Relaxed structures from a DFT study of antisite disorder in Al5W (P6322); long-range order parameter 0.74, where 1 is ordered and 0 random

They can include metastable forms, forms that only their symmetry keeps from distorting, and reference structures, such as a clean host or a free molecule. Many lattices were held, and may come from another functional. Learned potentials proposed many of the starting structures, and made any amorphous part.

A periodic cell (160 Al and 32 W atoms), relaxed in PBEsol with the lattice free:
192
Lattice="4.8609 -8.4592 -9.0817 4.8314 -8.3403 8.9505 -14.5737 -8.4198 -0.0322" pbc="T T T"
W 2.48 -9.977 -6.964
Al -2.442 -15.377 -6.859
Al -0.007 -11.292 -6.863
Al -7.241 -18.222 -6.817
Al -4.798 -16.73 -6.766
Al -7.286 -15.464 -6.79
W -4.871 -14.011 -6.794
Al -2.451 -12.621 -6.842
Al 0.057 -8.543 -6.763
Al 4.76 -8.433 -6.816
W -9.778 -14.121 -6.733
Al -7.346 -12.725 -6.743
W 4.868 -11.143 -6.742
Al 2.412 -7.186 -6.697
W 4.053 -12.634 -4.751
W -8.21 -17.002 -4.71
Al 1.634 -14.036 -4.699
Al -0.831 -15.44 -4.629
Al -3.28 -14.059 -4.579
Al -5.683 -12.657 -4.579
Al -0.779 -12.623 -4.633
Al -8.129 -11.257 -4.595
Al -3.255 -11.187 -4.607
Al 1.627 -11.118 -4.635
Al -5.703 -9.86 -4.56
Al -0.807 -9.822 -4.609
Al -3.182 -8.383 -4.576
Al -5.681 -18.259 -4.547
Al -3.193 -16.839 -4.491
Al -5.818 -15.524 -4.529
Al -8.174 -14.23 -4.488
Al -10.51 -12.705 -4.509
Al 6.387 -11.252 -4.518
Al 3.97 -9.823 -4.549
Al 3.972 -7.104 -4.49
Al 1.602 -5.641 -4.461
W 1.545 -8.348 -4.388
Al -0.78 -6.949 -4.447
W 2.439 -15.396 -2.462
Al 4.856 -13.931 -2.451
Al 2.47 -12.523 -2.503
Al -4.911 -22.45 -2.365
Al -7.254 -20.994 -2.354
Al -7.256 -18.163 -2.411
Al -9.622 -16.766 -2.368
Al 0.028 -16.832 -2.419
W -2.41 -15.406 -2.356
W 7.302 -15.402 -2.363
Al -4.857 -14.042 -2.359
Al 0.032 -13.991 -2.416
Al -7.299 -12.641 -2.353
Al -2.422 -12.616 -2.407
W -9.661 -11.198 -2.436
W -4.852 -11.21 -2.36
W 0.006 -11.163 -2.419
Al -2.359 -21.013 -2.306
W -4.776 -19.691 -2.253
Al -2.33 -18.262 -2.27
Al -4.812 -16.856 -2.282
Al -9.713 -14.018 -2.318
W 4.919 -11.117 -2.291
Al -7.291 -9.907 -2.301
Al -2.416 -9.82 -2.34
Al 2.479 -9.769 -2.327
Al -4.793 -8.474 -2.309
Al -0.055 -8.366 -2.272
Al -7.229 -7.039 -2.324
Al -4.778 -5.597 -2.297
W -7.226 -15.369 -2.216
Al -12.091 -12.615 -2.231
Al -12.059 -9.904 -2.199
W -2.456 -7.037 -2.225
W 2.441 -6.985 -2.235
Al 0.02 -5.546 -2.223
Al -2.424 -4.233 -2.204
W 0.107 -2.821 -2.124
Al 0.723 -21.027 -0.182
Al 0.692 -18.324 -0.185
Al 5.665 -18.257 -0.18
Al 3.219 -16.781 -0.169
Al 7.993 -16.826 -0.178
Al 0.81 -15.426 -0.228
Al 5.649 -15.4 -0.167
Al -1.609 -14.051 -0.186
Al 3.203 -14.033 -0.246
Al 0.79 -12.566 -0.222
Al 5.623 -12.602 -0.165
Al 3.29 -11.178 -0.161
Al 0.836 -9.821 -0.156
Al -1.611 -22.442 -0.08
Al -6.483 -19.603 -0.105
Al 3.2 -19.552 -0.14
Al -4.031 -18.276 -0.054
Al -8.918 -18.202 -0.11
Al -1.627 -16.856 -0.123
Al -6.525 -16.818 -0.074
Al -4.053 -15.413 -0.123
Al -8.905 -15.29 -0.099
Al -11.339 -13.956 -0.098
Al -6.462 -14.014 -0.089
Al -4.071 -12.62 -0.149
Al -9.025 -12.488 -0.137
Al -6.476 -11.202 -0.097
Al -1.596 -11.232 -0.122
Al -4.063 -9.862 -0.058
Al -9.067 -9.827 -0.118
Al -1.689 -8.441 -0.052
Al 3.247 -8.349 -0.096
Al -4.122 -7 -0.068
Al -4.068 -23.829 -0.049
Al -4.074 -21.09 -0.02
W -1.722 -19.677 0.036
Al 8.011 -14.054 -0.013
Al -11.385 -8.457 0.034
Al -6.549 -8.427 -0.036
Al -8.942 -7.003 -0.016
Al 0.851 -6.993 -0.027
Al -1.629 -5.681 -0.034
Al -6.464 -5.603 -0.016
Al -4.068 -4.203 0.001
Al -1.556 -2.837 -0.015
Al 0.778 -1.373 0.019
W -11.526 -11.204 0.109
Al 0.753 -4.173 0.116
Al 2.383 -12.62 2.044
Al -0.024 -19.594 2.106
W -7.368 -18.239 2.136
W 2.408 -18.146 2.091
Al -4.901 -16.826 2.118
Al -0.001 -16.85 2.115
Al -9.712 -16.682 2.118
Al -2.505 -15.452 2.115
Al 2.475 -15.41 2.123
W -4.872 -13.981 2.091
Al -0.043 -14.033 2.077
Al 4.832 -13.975 2.108
W -9.763 -13.88 2.105
Al -2.48 -12.597 2.109
Al 2.402 -9.704 2.139
Al -4.939 -19.638 2.171
W -2.465 -18.215 2.17
Al -7.314 -15.385 2.183
Al -7.332 -12.631 2.154
Al 7.26 -12.581 2.231
Al -4.831 -11.232 2.162
Al -0.004 -11.197 2.161
Al 4.786 -11.151 2.175
Al -9.755 -11.14 2.214
Al -7.275 -9.785 2.241
W -2.422 -9.85 2.18
Al -4.804 -8.396 2.211
Al -0.072 -8.406 2.187
Al -2.466 -7.048 2.177
Al 2.415 -6.863 2.178
W -0.048 -5.705 2.174
W -4.892 -5.627 2.208
Al -2.434 -4.25 2.187
Al 2.328 -4.207 2.279
Al -3.238 -16.822 4.339
Al -3.231 -13.999 4.322
W 4.002 -9.687 4.277
Al -5.77 -18.214 4.367
Al -8.095 -16.812 4.389
Al -10.534 -15.375 4.381
Al -0.796 -15.376 4.37
Al -5.66 -15.338 4.351
Al -8.18 -14.028 4.391
Al 1.699 -13.984 4.438
Al -5.704 -12.59 4.393
Al -3.232 -11.151 4.409
Al 1.634 -11.166 4.434
Al -0.761 -9.814 4.437
Al -3.171 -8.379 4.431
Al -0.839 -6.93 4.427
Al -0.753 -12.622 4.45
Al -10.56 -12.519 4.453
Al 4.029 -12.418 4.533
Al 6.383 -11.129 4.509
Al -5.673 -9.825 4.484
Al 1.662 -8.34 4.452
Al 1.553 -5.578 4.521
Al -8.112 -11.153 4.571
Al -4.86 -16.805 6.573
Al -4.855 -13.97 6.63
W -4.785 -11.233 6.571
Al 2.455 -9.823 6.592
Al 4.787 -8.446 6.649
Al -7.307 -15.391 6.722
Al -2.423 -12.504 6.683
W -0.042 -11.181 6.716
Al -2.431 -9.741 6.676
Al 0.017 -8.347 6.679

A periodic cell (160 Al and 32 W atoms), relaxed in PBEsol with the lattice free:
192
Lattice="4.8681 -8.3794 8.9829 9.7119 0.0008 -8.969 7.3396 12.6392 9.03" pbc="T T T"
Al 9.702 0.056 -6.781
Al 11.263 -2.845 -4.598
Al 6.482 0.102 -4.584
Al 8.88 1.592 -4.559
Al 8.852 -1.388 -4.543
Al 11.316 -0.042 -4.483
Al 11.245 2.863 -4.447
Al 12.251 -4.27 -2.372
W 7.29 1.374 -2.366
Al 7.271 -1.329 -2.287
Al 4.88 0.018 -2.256
Al 9.71 0.115 -2.306
Al 9.748 -2.747 -2.166
Al 12.183 -1.413 -2.24
W 12.138 1.367 -2.173
Al 9.657 2.823 -2.189
Al 12.152 7.006 -2.202
Al 14.596 8.417 -2.228
Al 12.146 4.19 -2.141
W 14.577 5.584 -2.15
Al 5.812 1.526 -0.083
Al 12.904 -5.645 -0.001
Al 10.6 -4.283 -0.002
Al 12.953 -2.792 0.016
Al 5.763 -1.431 -0.022
Al 3.288 0.059 -0.011
Al 8.14 0.109 -0.017
Al 10.49 1.479 0.033
Al 5.719 4.211 -0.014
Al 8.165 5.643 0.035
Al 15.385 7.022 -0.009
Al 12.935 8.438 -0.002
Al 15.436 9.845 0.01
Al 8.186 -2.826 0.133
Al 10.574 -1.338 0.082
Al 12.938 0.004 0.085
Al 15.408 1.424 0.078
Al 12.967 2.781 0.085
W 8.138 2.92 0.13
Al 10.513 4.229 0.069
Al 15.426 4.207 0.095
Al 12.986 5.646 0.051
Al 10.513 7.021 0.059
W 14.634 -5.614 2.139
Al 12.201 -6.969 2.173
Al 9.813 -5.612 2.227
Al 4.829 -2.794 2.216
W 7.294 -1.39 2.246
W 2.45 -1.334 2.174
Al 4.882 -0.042 2.193
Al 7.376 1.403 2.225
Al 14.567 8.506 2.241
Al 17.01 10.007 2.234
W 14.544 11.308 2.2
Al 7.172 -4.226 2.322
Al 12.293 -4.187 2.301
Al 9.771 -2.78 2.299
Al 14.624 -2.828 2.342
W 12.2 -1.411 2.35
Al 9.758 0.01 2.317
Al 14.628 -0.025 2.301
Al 2.369 1.386 2.26
Al 12.155 1.4 2.287
Al 17.034 1.452 2.283
Al 4.819 2.772 2.329
W 14.596 2.78 2.292
W 9.765 2.858 2.323
Al 7.339 4.202 2.337
Al 12.182 4.225 2.278
W 17.103 4.332 2.319
Al 9.812 5.648 2.349
Al 14.614 5.57 2.312
Al 7.371 7.068 2.278
W 12.184 7.072 2.267
Al 17.031 7.096 2.265
Al 9.777 8.494 2.323
Al 12.161 9.878 2.276
Al 4.006 -1.485 4.45
W 18.714 7.069 4.413
Al 8.884 -6.914 4.508
Al 11.353 -5.552 4.495
Al 4.126 -4.267 4.463
Al 6.452 -2.792 4.473
Al 16.169 -2.757 4.527
Al 8.85 -1.35 4.548
Al 6.474 0.031 4.455
Al 11.385 0.002 4.526
Al 16.257 0.033 4.537
Al 13.815 1.418 4.499
Al 8.909 1.466 4.495
Al 11.357 2.788 4.494
Al 16.23 2.876 4.524
Al 13.783 4.161 4.519
Al 18.734 4.315 4.531
Al 16.309 5.654 4.527
Al 13.852 7.011 4.457
Al 16.308 8.418 4.529
Al 6.553 8.463 4.531
Al 11.435 8.455 4.541
Al 8.878 9.797 4.52
Al 13.828 9.925 4.523
Al 11.316 11.206 4.546
Al 8.912 -4.151 4.559
W 13.713 -4.004 4.642
Al 11.312 -2.769 4.592
Al 13.783 -1.363 4.561
Al 4.016 1.392 4.586
Al 18.629 1.473 4.569
Al 6.45 2.773 4.565
Al 4.022 4.224 4.589
Al 8.955 4.223 4.558
Al 11.416 5.641 4.553
Al 6.448 5.658 4.564
Al 8.946 6.967 4.616
W 6.582 -5.559 4.651
Al 4.888 -5.625 6.727
Al 9.767 -5.531 6.722
W 4.885 -2.805 6.726
W 12.202 1.47 6.694
Al 19.516 2.827 6.734
Al 14.586 5.599 6.735
Al 9.787 11.237 6.749
W 7.311 -6.975 6.778
Al 7.337 -4.154 6.768
Al 12.136 -4.183 6.81
W 14.613 -2.776 6.798
W 9.698 -2.687 6.765
Al 7.28 -1.416 6.751
Al 12.171 -1.364 6.829
Al 4.797 -0.049 6.771
Al 9.792 0.031 6.772
Al 14.625 0.038 6.788
Al 7.297 1.429 6.797
W 17.037 1.441 6.76
Al 4.816 2.812 6.804
Al 9.793 2.836 6.784
Al 14.631 2.781 6.787
Al 12.121 4.206 6.792
Al 17.124 4.191 6.847
Al 7.302 4.283 6.778
W 9.753 5.591 6.804
W 19.565 5.573 6.793
Al 7.31 7.03 6.795
Al 12.138 7.048 6.775
Al 17.219 6.966 6.758
Al 9.762 8.453 6.765
Al 14.643 8.451 6.808
W 7.332 9.809 6.787
W 12.267 9.824 6.782
Al 5.685 -6.965 8.945
Al 8.184 -5.587 8.95
Al 5.626 -4.2 8.956
Al 8.167 -2.8 8.995
Al 5.73 -1.402 9.008
Al 10.569 -1.422 8.979
Al 8.097 0.014 9.04
Al 12.963 0.107 8.986
Al 10.583 1.407 9.008
Al 15.46 1.509 9.023
Al 12.998 2.839 9.022
Al 17.879 2.834 8.966
Al 10.543 4.249 9.026
Al 20.286 4.236 8.974
W 17.881 5.554 9.048
Al 8.131 5.667 9.013
Al 10.478 7.04 9.013
Al 12.939 8.378 9.031
Al 8.1 8.469 8.986
Al 10.621 9.892 8.981
Al 8.214 11.263 8.96
Al 8.158 2.8 9.087
Al 15.402 4.346 9.138
Al 12.999 5.68 9.066
Al 15.529 6.995 9.06
Al 7.26 -4.178 11.199
W 12.159 1.4 11.231
W 11.993 7.043 11.206
Al 9.752 8.542 11.241
Al 9.75 -2.79 11.264
W 7.39 -1.409 11.27
Al 9.738 0.049 11.286
W 9.821 2.755 11.284
W 14.539 2.84 11.308
Al 12.137 4.206 11.29
Al 16.968 4.23 11.261
Al 9.775 5.588 11.277
Al 14.405 5.701 11.381
Al 8.975 -1.38 13.535
Al 11.424 2.841 13.508
Al 11.461 5.706 13.542
Al 13.832 4.318 13.555
Al 12.215 4.222 15.756

A periodic cell (160 Al and 32 W atoms), relaxed in PBEsol with the lattice free:
192
Lattice="0.0142 -8.4399 8.9835 12.208 -4.2165 -8.9604 9.718 8.3641 8.9263" pbc="T T T"
Al 12.122 -4.278 -6.727
Al 11.369 -5.669 -4.455
Al 11.367 -2.827 -4.479
Al 13.815 -1.534 -4.512
Al 13.798 -4.27 -4.448
Al 9.02 -4.216 -4.434
W 12.209 -7.043 -2.279
Al 17.059 -1.466 -2.251
Al 14.544 -0.081 -2.276
Al 9.775 -0.018 -2.315
Al 12.206 -9.809 -2.246
Al 9.795 -5.672 -2.191
Al 14.665 -5.602 -2.234
Al 7.432 -4.285 -2.19
Al 12.188 -4.241 -2.219
Al 4.891 -2.799 -2.196
W 9.761 -2.814 -2.228
W 14.64 -2.784 -2.241
Al 7.397 -1.392 -2.233
Al 12.172 -1.437 -2.238
Al 17.082 1.359 -2.198
W 13.083 -8.4 -0.139
Al 12.966 -11.185 0
Al 10.661 -9.836 -0.031
Al 10.69 -7.082 0.042
Al 8.17 -5.725 0.031
Al 13.054 -5.696 -0.028
Al 10.511 -4.216 -0.01
Al 15.416 -4.21 -0.035
Al 13.037 -2.876 0.001
Al 8.098 -2.821 -0.009
Al 5.761 -1.432 0.025
Al 10.57 -1.428 0.019
Al 15.466 -1.41 0.046
Al 17.909 -0.078 0.041
Al 3.244 0.014 0.014
Al 8.149 0.021 0.028
Al 13 -0.007 0.019
Al 10.581 1.44 -0.036
Al 15.442 1.392 0.042
Al 8.172 -8.46 0.054
Al 5.674 -4.246 0.067
Al 3.247 -2.748 0.068
Al 20.282 1.453 0.065
Al 17.905 2.8 0.115
Al 9.75 -11.304 2.201
Al 14.584 -8.527 2.177
W 12.372 -7.031 2.214
W 9.764 -5.702 2.218
Al 14.683 -5.622 2.212
Al 12.119 -4.282 2.237
Al 17.184 -4.258 2.163
Al 4.902 -2.83 2.221
Al 9.759 -2.818 2.232
W 12.168 -1.498 2.212
W 17.1 -1.549 2.249
Al 4.899 -0.087 2.246
W 9.786 0.11 2.23
Al 2.314 1.305 2.227
Al 7.333 1.343 2.236
Al 12.183 1.372 2.21
Al 9.738 2.834 2.196
W 12.164 -9.933 2.294
Al 9.826 -8.465 2.259
Al 7.334 -7.07 2.275
W 4.901 -5.612 2.293
Al 7.345 -4.255 2.272
Al 2.449 -4.223 2.268
Al 14.621 -2.817 2.261
W 2.452 -1.415 2.291
W 7.321 -1.439 2.256
Al 19.5 -0.104 2.282
W 14.575 0.054 2.268
Al 17.087 1.238 2.254
Al 14.657 2.772 2.278
Al 17.053 4.189 2.291
W 19.418 2.666 2.371
Al 11.464 -8.444 4.439
Al 16.264 -8.438 4.447
Al 11.398 -5.756 4.413
W 13.734 -4.428 4.417
Al 16.137 -2.971 4.431
Al 13.754 -1.511 4.418
Al 8.968 -1.442 4.435
Al 11.372 -0.021 4.445
Al 16.198 5.572 4.442
Al 8.984 -9.883 4.46
Al 6.523 -8.49 4.514
Al 13.811 -7.119 4.465
Al 4.046 -6.99 4.476
Al 8.923 -7.044 4.484
Al 6.512 -5.664 4.489
Al 1.611 -5.627 4.48
Al 16.192 -5.65 4.499
Al 18.693 -4.344 4.473
Al 4.111 -4.215 4.46
Al 9.03 -4.241 4.457
Al 11.443 -2.858 4.499
Al 1.605 -2.811 4.475
Al 6.529 -2.802 4.45
Al 4.046 -1.451 4.474
Al 18.617 -1.549 4.465
Al 16.197 -0.097 4.456
Al 21.107 -0.093 4.465
Al 6.485 0.014 4.508
Al 18.637 1.318 4.525
Al 4.005 1.392 4.466
Al 8.922 1.417 4.502
Al 13.756 1.399 4.474
Al 6.517 2.807 4.504
Al 11.426 2.771 4.476
Al 16.263 2.753 4.548
Al 9.04 4.189 4.513
Al 13.829 4.177 4.477
Al 12.159 -4.28 6.644
Al 2.488 -4.201 6.646
Al 14.523 -2.899 6.601
W 4.927 -2.795 6.612
Al 4.867 -8.37 6.713
W 7.322 -7.063 6.71
W 12.193 -7.095 6.728
W 2.432 -7.013 6.706
Al 14.572 -5.717 6.697
Al 4.878 -5.615 6.721
Al 9.77 -5.644 6.72
Al 7.347 -4.215 6.653
Al 17.108 -4.236 6.748
W 19.494 -2.877 6.656
W 9.796 -2.807 6.704
Al 17.057 -1.486 6.713
Al 7.353 -1.422 6.685
Al 12.16 -1.362 6.723
Al 19.463 -0.092 6.684
Al 4.863 -0.012 6.7
Al 14.593 0.003 6.698
W 17.03 1.295 6.726
W 12.18 1.388 6.729
Al 14.619 2.704 6.721
Al 9.762 2.771 6.723
Al 12.075 7.026 6.733
Al 19.552 -5.652 6.755
Al 9.759 -0.016 6.769
W 7.298 1.396 6.764
Al 7.398 4.158 6.756
Al 12.103 4.157 6.765
W 9.723 5.601 6.77
Al 3.273 -2.857 8.826
W 13.005 -2.884 8.781
Al 5.742 -7.02 8.941
Al 3.227 -5.695 8.924
Al 8.076 -5.632 8.907
Al 12.951 -5.574 8.873
Al 15.365 -4.309 8.898
Al 5.641 -4.212 8.85
Al 10.547 -4.198 8.919
W 20.272 -4.193 8.89
Al 8.171 -2.839 8.93
Al 5.697 -1.466 8.877
Al 17.893 -2.852 8.967
Al 10.625 -1.486 8.988
Al 15.4 -1.53 8.962
Al 13.014 -0.155 8.952
Al 8.113 -0.06 8.956
Al 15.433 1.322 8.987
Al 5.698 1.394 8.955
Al 10.61 1.371 8.972
Al 8.15 2.719 8.997
Al 13.033 2.749 8.954
Al 10.467 4.198 9.012
Al 10.483 6.974 9.013
Al 12.21 -4.183 11.097
Al 14.548 -2.784 11.112
Al 4.839 -5.703 11.156
Al 7.284 -4.246 11.151
Al 4.867 -2.836 11.155
Al 9.729 -2.806 11.223
W 7.306 -1.504 11.165
W 17.033 -1.486 11.217
Al 9.736 -0.055 11.183
Al 14.606 -0.045 11.205
Al 7.326 1.323 11.2
Al 12.183 1.335 11.173
W 9.734 2.71 11.21
Al 9.701 5.524 11.224
W 12.125 -1.433 11.26
Al 6.465 -2.857 13.402
Al 13.763 -1.477 13.408
Al 11.365 -0.039 13.422
Al 8.902 1.352 13.441
Al 11.389 -2.877 13.473
Al 8.931 -1.473 13.46
Al 9.738 -0.025 15.699
